Relaxed point defects in BaO (P63/mmc)

Each is one defect in a periodic cell, named by the atoms that it adds and removes. Nearby atoms may have rearranged, and its site needn't be the most stable one. Unless it was free, the lattice is the bulk crystal's, which may come from another functional.

One interstitial F atom (Ba24FO24, charge +1), loosely relaxed in r2SCAN:
49
Lattice="7.5737 0 -6.6163 -3.7868 6.559 -6.6163 3.7868 6.559 6.6163" pbc="T T T"
O 3.87 6.671 -10.021
Ba 5.758 7.478 -8.427
Ba 3.81 4.416 -8.255
Ba 1.966 7.772 -8.183
O 5.68 9.324 -6.854
O 3.803 6.563 -6.661
O 1.921 3.348 -6.633
O 5.735 3.344 -6.63
O 0.016 6.636 -6.616
O 5.932 10.677 -6.425
Ba 3.834 2.322 -4.981
Ba -1.833 5.473 -4.972
Ba 1.954 5.52 -4.967
Ba 5.732 5.571 -4.976
Ba 0.042 8.795 -4.992
Ba 7.609 8.848 -4.987
Ba 7.65 2.359 -4.896
Ba 3.831 8.818 -4.911
Ba 5.639 12.355 -4.695
O 0.069 6.531 -3.37
O -1.845 3.334 -3.32
O 1.967 3.339 -3.31
O 5.795 3.399 -3.306
O 3.82 6.656 -3.315
O 7.628 6.679 -3.303
O 1.939 9.882 -3.329
O 5.679 9.991 -3.341
O 3.749 0.164 -3.24
Ba 0.086 10.953 -1.795
Ba 1.969 1.215 -1.697
Ba 3.855 4.464 -1.674
Ba 5.714 7.747 -1.668
Ba 9.463 7.742 -1.691
Ba 0.081 4.398 -1.631
Ba 7.651 4.485 -1.616
Ba 1.926 7.7 -1.649
Ba 3.811 11.02 -1.614
F 0.053 0.176 0.027
O 1.972 3.362 0.01
O 5.747 3.369 0.002
O 0.093 6.559 -0.006
O 3.843 6.633 0.016
O 7.571 6.718 0.022
O 1.948 9.899 -0.014
Ba 1.954 5.552 1.627
Ba 5.732 5.559 1.623
Ba 3.845 8.803 1.649
O 1.976 3.35 3.31
O 3.842 6.634 3.398

One interstitial F atom (Ba48FO48, charge -1), relaxed in r2SCAN:
97
Lattice="11.3605 6.559 0 0 13.118 0 0 0 13.2326" pbc="T T T"
O 3.816 6.596 0.004
O 7.529 6.564 0.003
O 5.7 9.794 0.003
O 7.623 13.123 0.004
O 11.333 13.157 0.003
O 9.449 16.353 0.002
F 1.895 14.21 0.974
Ba 1.894 5.491 1.64
Ba 5.704 12.01 1.64
Ba 9.446 18.57 1.64
Ba 5.684 5.485 1.659
Ba 3.805 8.733 1.659
Ba 7.556 8.736 1.658
Ba 11.263 8.802 1.672
Ba 1.894 11.909 1.674
Ba 9.466 12.045 1.659
Ba 7.595 15.295 1.659
Ba 11.344 15.291 1.659
Ba 3.888 15.36 1.674
O 1.893 3.341 3.318
O 3.81 6.566 3.319
O 7.557 6.574 3.319
O 5.676 9.813 3.32
O 3.843 13.087 3.318
O 7.593 13.132 3.319
O 11.339 13.125 3.319
O 9.472 16.373 3.32
O 11.308 19.643 3.317
O 1.893 9.774 3.351
O 9.413 9.869 3.351
O 5.737 16.428 3.351
Ba 1.894 14.21 4.896
Ba 3.795 4.378 4.969
Ba 7.584 4.378 4.97
Ba 1.895 7.64 4.97
Ba 5.681 7.651 4.963
Ba 9.46 7.654 4.968
Ba -0.001 10.922 4.969
Ba 3.789 10.922 4.969
Ba 7.565 10.937 4.969
Ba 11.354 10.937 4.969
Ba 5.69 14.213 4.969
Ba 9.468 14.209 4.962
O 1.893 3.274 6.604
O 5.689 3.283 6.622
O 0.003 6.549 6.623
O 3.786 6.547 6.625
O 7.585 6.563 6.624
O 1.894 9.828 6.623
O 5.672 9.844 6.623
O 9.459 9.842 6.622
O 0.006 13.119 6.606
O 3.784 13.121 6.605
O 7.566 13.121 6.624
O 9.476 16.402 6.623
Ba 0.013 2.179 8.275
Ba 3.775 2.179 8.276
Ba 1.894 5.46 8.277
Ba 5.69 5.463 8.275
Ba 0.007 8.738 8.275
Ba 3.783 8.74 8.275
Ba 7.572 8.753 8.275
Ba 1.895 12.038 8.276
Ba 5.677 12.026 8.277
Ba 9.46 12.022 8.274
Ba 7.578 15.313 8.275
Ba 9.472 18.585 8.277
O 1.893 3.263 9.914
O 5.695 3.287 9.898
O 0.007 6.565 9.916
O 3.783 6.564 9.917
O 7.573 6.552 9.917
O 1.895 9.822 9.898
O 5.689 9.84 9.917
O 9.453 9.846 9.897
O 0.016 13.125 9.913
O 3.775 13.126 9.914
O 7.577 13.11 9.916
O 9.46 16.399 9.917
Ba 1.895 1.093 11.641
Ba 3.803 4.398 11.577
Ba 7.58 4.376 11.578
Ba 1.894 7.646 11.578
Ba 5.681 7.652 11.581
Ba 9.439 7.652 11.577
Ba 3.803 10.906 11.577
Ba 7.569 10.935 11.578
Ba 11.345 10.958 11.576
Ba 5.713 14.211 11.576
Ba 9.468 14.21 11.581
Ba 11.347 17.463 11.576
O 1.891 3.578 13.13
O 4.049 12.97 13.131
O 11.105 19.526 13.13
O 5.728 3.307 13.223
O 1.895 9.783 13.223
O 9.421 9.865 13.223

One interstitial Li atom (Ba24LiO24, charge -1), loosely relaxed in r2SCAN:
49
Lattice="7.5737 0 -6.6163 -3.7868 6.559 -6.6163 3.7868 6.559 6.6163" pbc="T T T"
Li 4.124 6.716 -11.583
O 3.634 6.501 -9.928
Ba 5.673 7.651 -8.425
Ba 3.799 4.36 -8.32
Ba 1.879 7.677 -8.297
O 3.82 6.578 -6.685
O 1.94 3.267 -6.615
O 5.662 3.364 -6.621
O 0.13 6.485 -6.644
O 5.65 9.776 -6.642
Ba -1.496 5.244 -4.976
Ba 2.015 5.448 -5.002
Ba 5.666 5.549 -4.993
Ba -0.031 8.708 -4.96
Ba 3.765 8.71 -5.011
Ba 7.582 8.753 -5.003
Ba 5.527 11.932 -4.961
Ba 3.8 2.183 -4.923
Ba 7.588 2.609 -4.943
O -1.826 3.232 -3.295
O 1.923 3.266 -3.292
O 5.671 3.368 -3.284
O 9.473 3.423 -3.279
O 0.14 6.49 -3.304
O 3.815 6.582 -3.326
O 7.584 6.605 -3.31
O 1.889 9.831 -3.308
O 5.666 9.786 -3.331
Ba 1.928 7.663 -1.673
Ba 5.691 7.66 -1.652
Ba 3.818 10.906 -1.709
Ba 0.028 4.391 -1.645
Ba 3.807 4.405 -1.637
Ba 7.558 4.421 -1.606
Ba 9.448 7.686 -1.608
Ba 0.006 10.922 -1.622
Ba 1.884 1.096 -1.499
O 5.667 3.289 0.002
O 1.911 3.423 0.002
O 11.21 6.499 -0.003
O 0.006 6.592 -0.014
O 3.815 6.572 0.019
O 7.522 6.571 0.023
O 1.971 9.789 -0.027
Ba 5.639 5.458 1.701
Ba 1.939 5.57 1.695
Ba 3.86 8.677 1.69
O 7.505 6.564 3.331
O 3.816 6.577 3.375

One interstitial Li atom (Ba24LiO24, atomic moments summing to 0.4 μB), loosely relaxed in r2SCAN:
49
Lattice="7.5737 0 -6.6163 -3.7868 6.559 -6.6163 3.7868 6.559 6.6163" pbc="T T T"
Li 4.104 6.719 -11.581
O 3.624 6.484 -9.932
Ba 5.675 7.653 -8.399
Ba 3.794 4.363 -8.302
Ba 1.882 7.671 -8.297
O 3.822 6.584 -6.677
O 1.94 3.27 -6.61
O 5.672 3.357 -6.626
O 0.137 6.496 -6.644
O 5.647 9.777 -6.641
Ba -1.488 5.262 -4.973
Ba 2.023 5.446 -4.987
Ba 5.676 5.564 -4.992
Ba -0.039 8.719 -4.961
Ba 3.754 8.719 -4.998
Ba 7.587 8.764 -4.99
Ba 5.503 11.928 -4.962
Ba 3.811 2.185 -4.935
Ba 7.594 2.612 -4.946
O -1.833 3.238 -3.296
O 1.929 3.246 -3.29
O 5.676 3.367 -3.296
O 9.479 3.424 -3.28
O 0.14 6.498 -3.304
O 3.818 6.58 -3.323
O 7.588 6.603 -3.313
O 1.886 9.831 -3.303
O 5.662 9.798 -3.329
Ba 0.037 4.393 -1.651
Ba 1.924 7.66 -1.662
Ba 5.688 7.661 -1.654
Ba 3.818 10.9 -1.691
Ba 3.805 4.397 -1.645
Ba 7.56 4.416 -1.619
Ba 9.456 7.672 -1.623
Ba 0.006 10.92 -1.626
Ba 1.887 1.09 -1.522
O 5.669 3.279 -0.004
O 1.909 3.421 -0.001
O 11.201 6.476 0.004
O -0.009 6.606 -0.018
O 3.818 6.571 0.014
O 7.523 6.563 0.02
O 1.967 9.794 -0.011
Ba 5.64 5.445 1.691
Ba 1.939 5.579 1.681
Ba 3.869 8.686 1.685
O 7.5 6.561 3.332
O 3.822 6.576 3.368

One interstitial Li atom (Ba48LiO48, charge +1), relaxed in r2SCAN:
97
Lattice="11.3605 6.559 0 0 13.118 0 0 0 13.2326" pbc="T T T"
Li 1.893 14.199 0.197
Ba 1.894 5.427 1.632
Ba 5.71 5.472 1.629
Ba 0 8.701 1.629
Ba 3.785 8.703 1.629
Ba 7.545 8.755 1.629
Ba 5.654 12.031 1.632
Ba 9.436 12.034 1.629
Ba 7.604 15.314 1.63
Ba 9.493 18.591 1.631
Ba 11.262 8.793 1.729
Ba 1.894 11.902 1.732
Ba 3.884 15.353 1.729
O 1.892 3.276 3.268
O 0.011 6.523 3.275
O 3.776 6.524 3.275
O 7.602 6.555 3.274
O 1.892 9.772 3.308
O 5.663 9.853 3.275
O 9.419 9.859 3.308
O 3.79 13.108 3.268
O 7.545 13.114 3.276
O 5.729 16.416 3.307
O 9.485 16.412 3.275
O 11.357 19.666 3.268
Ba 3.794 4.387 4.944
Ba 1.893 7.63 4.949
Ba 5.68 7.644 4.944
Ba 9.443 7.639 4.944
Ba 3.802 10.905 4.945
Ba 7.562 10.93 4.949
Ba 11.352 10.946 4.946
Ba 1.893 14.203 4.904
Ba 5.703 14.198 4.946
Ba 9.467 14.203 4.945
Ba 7.584 17.489 4.948
Ba 11.344 17.464 4.947
O 1.894 3.27 6.564
O 3.808 6.547 6.592
O 7.566 6.571 6.592
O 1.895 9.815 6.596
O 5.666 9.814 6.592
O 9.454 9.836 6.596
O 0.001 13.112 6.564
O 3.785 13.109 6.564
O 7.58 13.129 6.592
O 11.338 13.106 6.593
O 5.691 16.398 6.597
O 9.48 16.372 6.593
Ba 11.314 8.765 8.137
Ba 1.892 11.962 8.137
Ba 3.834 15.322 8.137
Ba 1.892 5.474 8.244
Ba 5.694 12.009 8.245
Ba 9.453 18.567 8.245
Ba 5.684 5.468 8.265
Ba 3.794 8.727 8.265
Ba 7.561 8.736 8.264
Ba 9.464 12.025 8.264
Ba 7.581 15.295 8.264
Ba 11.355 15.289 8.265
O 1.895 3.327 9.823
O 3.832 13.081 9.823
O 11.311 19.643 9.823
O 3.793 6.537 9.915
O 7.582 6.563 9.915
O 1.895 9.844 9.919
O 5.665 9.832 9.915
O 9.479 9.821 9.919
O 7.568 13.122 9.914
O 11.352 13.098 9.914
O 5.666 16.383 9.919
O 9.479 16.388 9.913
Ba 1.892 14.204 11.015
Ba 3.788 4.329 11.57
Ba 1.893 7.623 11.558
Ba 5.679 7.644 11.552
Ba 9.496 7.662 11.569
Ba 0.03 10.94 11.569
Ba 3.755 10.94 11.57
Ba 7.556 10.934 11.557
Ba 11.359 10.888 11.568
Ba 5.65 14.221 11.569
Ba 9.467 14.203 11.556
Ba 7.591 17.492 11.557
O 1.889 2.995 13.204
O 0.004 6.499 13.21
O 3.783 6.502 13.211
O 7.617 6.572 13.21
O 1.892 9.794 13.225
O 9.437 9.848 13.224
O 5.639 9.859 13.211
O 7.527 13.131 13.21
O 0.238 13.242 13.204
O 3.551 13.247 13.205
O 5.711 16.405 13.225
O 9.508 16.419 13.21

One interstitial H atom (Ba24HO24, charge +1), loosely relaxed in r2SCAN:
49
Lattice="7.5737 0 -6.6163 -3.7868 6.559 -6.6163 3.7868 6.559 6.6163" pbc="T T T"
O 3.788 6.559 -13.127
H 3.784 6.561 -12.147
O 3.789 6.559 -10.343
Ba 3.779 4.367 -8.286
Ba 1.889 7.662 -8.283
Ba 5.689 7.651 -8.285
O 3.789 6.56 -6.743
O 1.93 3.28 -6.623
O 5.648 3.315 -6.629
O 0.045 6.569 -6.631
O 7.556 6.592 -6.623
O 1.876 9.806 -6.623
O 5.668 9.793 -6.63
Ba 3.803 2.182 -4.979
Ba 1.939 5.454 -4.971
Ba 5.674 5.51 -4.969
Ba -0.007 8.734 -4.979
Ba 3.757 8.714 -4.971
Ba 7.572 8.759 -4.978
Ba 7.575 2.393 -4.895
Ba -1.709 5.362 -4.895
Ba 5.504 11.919 -4.897
O 1.918 3.26 -3.306
O 5.689 3.33 -3.298
O 0.042 6.526 -3.297
O 3.788 6.559 -3.343
O 7.582 6.59 -3.305
O 1.863 9.829 -3.304
O 5.633 9.819 -3.298
Ba 1.924 1.119 -1.67
Ba 3.787 4.385 -1.655
Ba 1.902 7.646 -1.657
Ba 5.669 7.65 -1.656
Ba 9.432 7.668 -1.67
Ba 0.004 10.894 -1.671
Ba 0.022 4.369 -1.624
Ba 7.565 4.395 -1.624
Ba 3.772 10.915 -1.626
O 1.896 3.316 0.012
O 7.543 6.544 0.011
O 3.788 6.559 0.029
O 1.925 9.818 0.01
Ba 5.638 5.449 1.661
Ba 1.906 5.511 1.662
Ba 3.824 8.713 1.661
O 1.912 3.321 3.33
O 7.53 6.553 3.329
O 1.921 9.802 3.33
O 3.789 6.559 3.421

One interstitial H atom (Ba24HO24, charge -1), relaxed in r2SCAN:
49
Lattice="7.5737 0 -6.6163 -3.7868 6.559 -6.6163 3.7868 6.559 6.6163" pbc="T T T"
O 3.775 6.516 -9.912
Ba 3.754 4.363 -8.277
Ba 1.89 7.64 -8.282
Ba 5.671 7.669 -8.291
O 5.502 3.17 -6.684
O 0.021 6.53 -6.613
O 3.754 6.571 -6.641
O 5.657 9.867 -6.635
H 7.569 4.381 -5.557
Ba 7.577 2.129 -4.992
Ba 3.769 2.17 -4.979
Ba 5.64 5.488 -4.993
Ba 0.026 8.733 -4.978
Ba 3.789 8.755 -4.99
Ba 7.574 8.77 -4.979
Ba 5.674 12.018 -4.991
Ba -1.877 5.456 -4.929
Ba 1.88 5.457 -4.927
O 5.637 3.241 -3.315
O -1.874 3.292 -3.3
O 1.877 3.289 -3.302
O -0.001 6.539 -3.303
O 3.755 6.592 -3.299
O 7.562 6.615 -3.316
O -1.835 9.819 -3.316
O 5.655 9.842 -3.325
O 1.91 9.86 -3.324
O 3.798 13.092 -3.325
Ba 7.573 4.372 -1.755
Ba 1.917 1.073 -1.662
Ba 3.802 4.373 -1.675
Ba 9.455 7.639 -1.675
Ba 1.9 7.684 -1.663
Ba 5.672 7.663 -1.665
Ba 0.012 10.935 -1.668
Ba 3.786 10.932 -1.65
Ba -0.001 4.373 -1.487
O 2.08 3.18 -0.068
O -0.004 6.768 -0.07
O 5.72 3.288 -0.022
O 7.561 6.523 -0.022
O 3.818 6.582 -0.025
O 5.644 9.834 0.004
O 1.908 9.87 0.002
O 0.007 13.079 -0.027
Ba 1.941 5.491 1.622
Ba 5.692 5.459 1.625
Ba 3.789 8.761 1.689
O 3.831 6.573 3.319

One interstitial H atom (Ba24HO24, atomic moments summing to 0.7 μB), relaxed in r2SCAN:
49
Lattice="7.5737 0 -6.6163 -3.7868 6.559 -6.6163 3.7868 6.559 6.6163" pbc="T T T"
O 3.785 6.527 -9.903
Ba 3.779 4.373 -8.275
Ba 1.887 7.651 -8.267
Ba 5.674 7.65 -8.268
O 1.89 3.283 -6.619
O 5.655 3.262 -6.629
O 0 6.554 -6.619
O 3.772 6.567 -6.613
O 5.671 9.838 -6.621
H 7.566 4.365 -5.944
Ba 3.787 2.181 -4.957
Ba -1.896 5.459 -4.979
Ba 1.892 5.472 -4.979
Ba 0.009 8.743 -4.958
Ba 3.782 8.755 -4.966
Ba 7.573 8.751 -4.959
Ba 5.678 12.012 -4.966
Ba 7.577 2.141 -4.944
Ba 5.645 5.488 -4.944
O 3.792 0 -3.313
O 1.901 3.281 -3.32
O 5.661 3.271 -3.307
O -0.005 6.564 -3.322
O 3.76 6.575 -3.287
O 7.575 6.581 -3.307
O -1.873 9.823 -3.306
O 1.894 9.844 -3.312
O 5.678 9.835 -3.313
Ba 1.897 1.09 -1.659
Ba 0 4.374 -1.736
Ba 3.787 4.379 -1.652
Ba 7.573 4.374 -1.675
Ba 9.47 7.649 -1.653
Ba 1.895 7.661 -1.659
Ba 0.005 10.927 -1.651
Ba 3.786 10.933 -1.661
Ba 5.681 7.66 -1.65
O 1.926 3.262 -0.014
O 5.688 3.29 -0.006
O 0 6.596 -0.015
O 3.801 6.567 0.003
O 7.579 6.551 -0.007
O 1.901 9.841 -0.004
O 0.001 13.101 0.002
Ba 5.694 5.467 1.65
Ba 3.797 8.742 1.638
Ba 1.931 5.484 1.67
O 3.814 6.573 3.328
O 1.893 9.833 3.296

One interstitial Cl atom (Ba24ClO24, charge -1), loosely relaxed in r2SCAN:
49
Lattice="7.5737 0 -6.6163 -3.7868 6.559 -6.6163 3.7868 6.559 6.6163" pbc="T T T"
O 3.775 6.496 -9.927
Ba 5.683 7.658 -8.284
Ba 3.749 4.372 -8.217
Ba 1.927 7.656 -8.198
O 0.513 6.286 -6.706
O 5.633 3.305 -6.577
O 3.901 6.581 -6.616
O 7.5 6.643 -6.615
O 5.642 9.742 -6.614
O 1.939 9.863 -6.574
Cl -1.878 7.669 -6.119
Ba 3.808 2.193 -5.034
Ba 1.985 5.444 -4.92
Ba 5.675 5.503 -4.935
Ba 3.83 8.729 -4.94
Ba 7.547 8.718 -4.939
Ba 5.625 11.965 -4.914
Ba 7.374 2.27 -4.772
Ba -1.868 5.253 -4.778
Ba 0.192 8.872 -4.746
O 1.861 3.296 -3.381
O 9.422 3.327 -3.314
O 7.517 6.546 -3.29
O 0.07 6.575 -3.312
O 3.805 6.618 -3.289
O 5.723 9.793 -3.292
O 5.6 3.359 -3.24
O 9.432 9.73 -3.243
O 2.019 9.882 -3.236
Ba 1.886 1.092 -2.194
Ba 5.684 7.65 -1.668
Ba -0.033 4.402 -1.591
Ba 3.782 4.419 -1.62
Ba 7.585 4.401 -1.605
Ba 1.908 7.628 -1.596
Ba 9.428 7.627 -1.623
Ba -0.011 10.894 -1.585
Ba 3.843 10.911 -1.618
O 1.857 3.867 -0.102
O 10.887 6.255 -0.091
O 3.837 6.64 0.002
O 7.486 6.559 0.005
O 5.729 9.745 0.009
O 1.896 9.787 0.041
Ba 5.683 5.448 1.579
Ba 3.769 8.753 1.584
Ba 1.87 5.55 1.699
O 3.785 6.518 3.238
O 7.604 6.579 3.239

One interstitial Cl atom (Ba24ClO24, charge +1), loosely relaxed in r2SCAN:
49
Lattice="7.5737 0 -6.6163 -3.7868 6.559 -6.6163 3.7868 6.559 6.6163" pbc="T T T"
O 3.804 6.627 -9.923
Ba 3.792 4.384 -8.273
Ba 1.87 7.624 -8.189
Ba 5.745 7.593 -8.196
O 5.719 3.104 -6.672
Cl 6.803 1.307 -6.627
O 1.961 3.256 -6.628
O 0.029 6.513 -6.617
O 7.557 6.484 -6.63
O 3.79 6.567 -6.633
O 1.939 9.812 -6.584
O 5.74 9.844 -6.603
Ba 7.536 8.769 -5.138
Ba 3.826 2.096 -5.004
Ba 5.601 5.387 -4.985
Ba 0.06 8.702 -4.972
Ba 1.919 5.423 -4.949
Ba -1.802 5.452 -4.89
Ba 3.825 8.727 -4.924
Ba 5.675 12.022 -4.896
Ba 7.731 2.468 -4.329
O 7.34 6.313 -3.418
O 1.932 3.247 -3.3
O 0.021 6.484 -3.273
O 3.764 6.551 -3.325
O 1.974 9.808 -3.314
O 5.773 9.863 -3.3
O 3.761 13.074 -3.312
O 5.597 3.26 -3.242
O -1.616 9.888 -3.221
Ba 9.12 7.632 -2.303
Ba 1.935 1.112 -1.67
Ba 3.807 4.363 -1.664
Ba 1.896 7.623 -1.704
Ba 5.619 7.621 -1.658
Ba 0.089 10.926 -1.717
Ba 0.035 4.26 -1.638
Ba 3.807 10.909 -1.637
Ba 7.588 4.396 -1.468
O 7.464 6.484 -0.031
O 3.777 6.584 -0.003
O 1.924 9.781 -0.003
O 0.179 12.877 0.043
O 1.992 3.291 0.058
Ba 1.929 5.438 1.517
Ba 3.848 8.764 1.582
Ba 5.653 5.446 1.68
O 1.858 9.887 3.244
O 3.727 6.63 3.323

One interstitial Cl atom (Ba24ClO24, atomic moments summing to 0.9 μB), loosely relaxed in r2SCAN:
49
Lattice="7.5737 0 -6.6163 -3.7868 6.559 -6.6163 3.7868 6.559 6.6163" pbc="T T T"
O 3.77 6.592 -9.908
Ba 3.749 4.366 -8.283
Ba 5.608 7.632 -8.239
Ba 1.815 7.643 -8.143
O 5.588 3.258 -6.617
O 0.24 6.193 -6.567
O 3.772 6.557 -6.584
O 7.454 6.654 -6.598
O 5.647 9.794 -6.614
O 1.956 9.848 -6.548
Ba -1.866 5.55 -5.08
Ba 3.822 2.126 -4.973
Ba 5.686 5.447 -5.001
Ba 7.535 2.202 -4.929
Ba 1.98 5.335 -4.933
Ba 3.856 8.724 -4.931
Ba 7.548 8.743 -4.924
Ba 5.719 11.996 -4.931
Ba 0.376 8.644 -4.419
O 9.367 9.804 -3.371
O 3.933 13.013 -3.367
O 5.654 3.306 -3.287
O 0.036 6.471 -3.256
O 7.488 6.545 -3.25
O 3.735 6.578 -3.27
O -1.811 9.787 -3.332
O 5.72 9.781 -3.297
O 1.86 3.066 -3.248
O 1.992 10.048 -3.198
Ba 1.864 0.659 -2.137
Ba -0.209 4.365 -1.839
Ba 3.736 4.36 -1.669
Ba 5.686 7.609 -1.653
Ba 7.563 4.324 -1.646
Ba 9.429 7.652 -1.59
Ba 3.867 10.815 -1.628
Ba -0.045 10.888 -1.544
Ba 1.895 7.527 -1.436
O 1.411 4.147 -0.06
Cl 2.477 2.199 0.044
O 7.587 6.483 -0.001
O 11.309 6.515 -0.042
O 3.795 6.572 0.036
O 5.751 9.703 0.041
O 1.861 9.818 0.011
Ba 5.682 5.403 1.521
Ba 3.753 8.754 1.625
Ba 1.826 5.576 1.864
O 3.642 6.556 3.281

One interstitial B atom (BBa24O24, charge +3), loosely relaxed in r2SCAN:
49
Lattice="7.5737 0 -6.6163 -3.7868 6.559 -6.6163 3.7868 6.559 6.6163" pbc="T T T"
O 3.744 6.58 -9.933
O 5.693 3.231 -9.798
Ba 3.739 4.396 -8.209
Ba 1.835 7.689 -8.193
Ba 5.68 7.656 -8.169
O 1.853 3.302 -6.605
O 7.563 6.496 -6.614
O 3.741 6.597 -6.613
O -0.672 6.963 -6.632
B -1.882 7.658 -6.578
O 5.74 9.862 -6.613
O 5.701 3.288 -6.538
O 1.891 9.821 -6.539
Ba 3.843 2.236 -5.123
Ba 1.907 5.484 -4.887
Ba 5.664 5.482 -4.925
Ba 3.812 8.749 -4.931
Ba 7.572 8.723 -4.927
Ba 5.695 12.01 -4.888
Ba 7.486 2.246 -4.693
Ba -1.899 5.359 -4.696
Ba 0.103 8.792 -4.688
O 1.898 3.448 -3.337
O 0.005 6.509 -3.314
O 3.761 6.512 -3.286
O 7.63 6.56 -3.291
O 5.65 9.886 -3.292
O 3.934 13.032 -3.338
O 5.626 3.289 -3.182
O 1.937 9.88 -3.181
Ba 1.89 1.091 -2.528
Ba 3.784 4.332 -1.663
Ba 5.682 7.654 -1.696
Ba 9.502 7.676 -1.665
Ba 3.754 10.957 -1.664
Ba -0.001 4.303 -1.582
Ba 7.615 4.397 -1.594
Ba 1.891 7.604 -1.591
Ba 0.063 10.961 -1.577
O 0.696 0.394 -0.017
O 1.898 2.492 -0.014
O 3.788 6.518 0.011
O 7.617 6.58 0.009
O 1.884 9.852 0.079
Ba 5.703 5.393 1.492
Ba 3.716 8.763 1.497
Ba 1.876 5.466 1.725
O 1.937 3.309 3.3
O 3.635 6.473 3.281

One interstitial B atom (BBa24O24, charge +1), loosely relaxed in r2SCAN:
49
Lattice="7.5737 0 -6.6163 -3.7868 6.559 -6.6163 3.7868 6.559 6.6163" pbc="T T T"
O 3.555 6.448 -12.816
B 4.138 6.759 -11.593
O 3.582 6.421 -10.364
Ba 5.714 7.676 -8.365
Ba 3.783 4.34 -8.308
Ba 1.892 7.683 -8.301
O 3.842 6.573 -6.818
O 5.619 3.371 -6.653
O 0.175 6.539 -6.662
O 5.642 9.733 -6.666
O 1.963 3.285 -6.615
O 7.554 6.626 -6.641
O 1.867 9.803 -6.62
Ba 7.617 2.779 -4.957
Ba -1.354 5.204 -4.961
Ba 2.062 5.441 -4.984
Ba 5.676 5.593 -4.999
Ba -0.058 8.707 -4.963
Ba 3.725 8.693 -5.002
Ba 7.588 8.792 -4.979
Ba 5.341 11.83 -4.961
Ba 3.836 2.167 -4.945
O 3.828 6.579 -3.36
O 1.944 3.234 -3.284
O 5.662 3.359 -3.288
O 0.172 6.504 -3.288
O 7.609 6.612 -3.305
O 1.853 9.837 -3.301
O 5.616 9.773 -3.314
Ba 0.048 4.396 -1.654
Ba 3.814 4.412 -1.652
Ba 1.94 7.66 -1.653
Ba 5.681 7.656 -1.653
Ba 3.803 10.892 -1.669
Ba 1.922 1.116 -1.551
Ba 7.546 4.404 -1.638
Ba 9.437 7.672 -1.618
Ba 0.024 10.914 -1.62
O 1.936 3.457 -0.015
O 7.484 6.534 0.005
O 1.962 9.782 -0.016
O 3.825 6.582 0.051
Ba 5.607 5.439 1.696
Ba 1.957 5.628 1.678
Ba 3.894 8.674 1.697
O 1.936 9.743 3.348
O 1.966 3.445 3.352
O 7.461 6.579 3.362
O 3.824 6.594 3.511

One interstitial B atom (BBa24O24, charge +2, atomic moments summing to 0.6 μB), loosely relaxed in r2SCAN:
49
Lattice="7.5737 0 -6.6163 -3.7868 6.559 -6.6163 3.7868 6.559 6.6163" pbc="T T T"
O 3.644 6.484 -12.845
B 4.061 6.713 -11.603
O 3.664 6.474 -10.356
Ba 3.791 4.333 -8.26
Ba 1.877 7.696 -8.255
Ba 5.735 7.679 -8.271
O 3.819 6.575 -6.815
O 1.956 3.292 -6.615
O 5.643 3.361 -6.638
O 0.125 6.55 -6.646
O 7.559 6.615 -6.624
O 1.862 9.8 -6.617
O 5.656 9.771 -6.647
Ba 3.827 2.179 -4.956
Ba 7.585 2.769 -4.951
Ba -1.379 5.18 -4.96
Ba 2.045 5.443 -4.962
Ba 5.667 5.607 -4.966
Ba -0.038 8.724 -4.962
Ba 3.728 8.701 -4.975
Ba 7.585 8.784 -4.971
Ba 5.338 11.826 -4.961
O 3.816 6.589 -3.353
O 1.938 3.244 -3.295
O 5.677 3.372 -3.299
O 0.118 6.513 -3.301
O 7.612 6.606 -3.309
O 1.853 9.828 -3.304
O 5.626 9.805 -3.31
Ba 0.047 4.399 -1.654
Ba 1.936 7.651 -1.653
Ba 5.685 7.654 -1.653
Ba 9.429 7.678 -1.66
Ba 0.033 10.895 -1.67
Ba 3.798 10.901 -1.673
Ba 1.938 1.126 -1.647
Ba 3.805 4.416 -1.647
Ba 7.547 4.406 -1.633
O 1.914 3.404 -0.002
O 7.514 6.531 0.009
O 3.826 6.571 0.047
O 1.98 9.784 -0.001
Ba 5.611 5.431 1.67
Ba 1.953 5.603 1.655
Ba 3.907 8.664 1.666
O 1.946 3.397 3.343
O 7.499 6.574 3.339
O 1.943 9.762 3.335
O 3.812 6.577 3.504

One interstitial Ag atom (AgBa24O24, charge +1), loosely relaxed in r2SCAN:
49
Lattice="7.5737 0 -6.6163 -3.7868 6.559 -6.6163 3.7868 6.559 6.6163" pbc="T T T"
O 3.76 6.561 -9.878
O 5.66 9.831 -9.859
Ba 3.742 4.401 -8.239
Ba 5.637 7.649 -8.185
Ba 1.827 7.662 -8.183
O 5.638 3.287 -6.585
O -3.698 6.625 -6.59
O 3.751 6.586 -6.577
O 7.523 6.566 -6.592
O 1.892 9.833 -6.569
O 5.679 9.856 -6.579
O 0.045 6.453 -6.524
Ag -1.632 7.796 -6.534
Ba 3.822 2.23 -5.108
Ba 1.885 5.469 -4.911
Ba 5.633 5.476 -4.929
Ba 7.542 8.719 -4.918
Ba 3.806 8.758 -4.926
Ba 5.7 12.038 -4.937
Ba 7.453 2.214 -4.785
Ba -1.904 5.371 -4.766
Ba 0.132 8.875 -4.587
O 1.824 3.355 -3.358
O 3.854 13.077 -3.383
O 7.528 6.544 -3.286
O -0.02 6.592 -3.254
O 3.756 6.572 -3.279
O 5.683 9.861 -3.293
O 5.598 3.298 -3.245
O 9.44 9.78 -3.246
O 1.952 9.916 -3.209
Ba 1.775 1.026 -2.546
Ba 5.662 7.652 -1.704
Ba 3.777 10.966 -1.657
Ba 3.716 4.333 -1.641
Ba -0.038 4.359 -1.59
Ba 7.573 4.38 -1.648
Ba 1.876 7.607 -1.596
Ba 9.465 7.642 -1.647
Ba 0.002 10.99 -1.524
O 3.779 6.554 -0.011
O 7.566 6.571 -0.008
O 1.851 9.818 0.036
O 5.654 9.808 -0.002
O 1.807 3.357 0.074
Ba 5.672 5.388 1.46
Ba 3.683 8.792 1.479
Ba 1.82 5.445 1.671
O 3.607 6.447 3.209
